CdSnPbCl6 (P312)

This crystal was built from CdSn2Cl6 (P-31m; itself a randomly generated crystal) by replacing 50% of the Sn by Pb in an ordered pattern.

The geometry is from PBEsol (VASP, 450 eV cutoff) under symmetry constraints. Single-point runs followed with the hybrid HSE06@PBE (GPAW) and r2SCAN (GPAW). Values from the machine-learned potential PET-OMat-S follow a separate relaxation.

Computing times, on virtual CPUs of a shared server
Method | k-points | One run
PBEsol (VASP) | 4×4×4 | not given
r2SCAN (GPAW) | 4×4×4 | 5 min on 4 CPUs
HSE06@PBE (GPAW) | 2×2×2 | 63 s on 2 CPUs
PET-OMat-S | n/a | under 1 s on 1 CPU
One run is the wall time to compute the 9-atom cell from scratch, at fixed geometry with those k-points, plus any analysis of its bands, orbitals and charges, which differs between methods.

Spin-orbit coupling is left out of the properties listed below, though the crystal holds Pb. In PBEsol, the conduction edge lies off the points of symmetry and was only roughly located, which at times puts the electron mass 10% or more off.

data_CdSnPbCl6
_symmetry_space_group_name_H-M 'P312'
_symmetry_Int_Tables_number 149
_cell_length_a 6.97
_cell_length_b 6.97
_cell_length_c 5.97
_cell_angle_alpha 90
_cell_angle_beta 90
_cell_angle_gamma 120
loop_
_atom_site_label
_atom_site_fract_x
_atom_site_fract_y
_atom_site_fract_z
Cl1 0.3232 0.3173 0.2357
Cd1 0 0 0
Pb1 0.3333 0.6667 0.5
Sn1 0.6667 0.3333 0.5

Cd has 6 Cl at 2.64 Å; Sn has 6 Cl at 2.82 Å; Pb has 6 Cl at 2.87 Å.

Property | Method and value
Band gap (eV) | PBEsol gives 1.65, HSE06@PBE gives 2.57, r2SCAN gives 2.12
Formation energy (eV/atom) | PBEsol gives −1.057, PET-OMat-S gives −1.229
Volume per atom (Å³) | PBEsol gives 27.91, PET-OMat-S gives 29.63
Bulk modulus (GPa) | PBEsol gives 38, PET-OMat-S gives 33
Harmonic-mean electron mass (m_e) | PBEsol gives 0.366
Shear modulus (GPa) | PBEsol gives 10, PET-OMat-S gives 10
Debye temperature from elasticity (K) | PBEsol gives 172, PET-OMat-S gives 168

In PBEsol the gap is nearly direct; the valence edge is mainly Cl p and Sn s.

At 0 K, PBEsol finds a vibration that is very soft or unstable.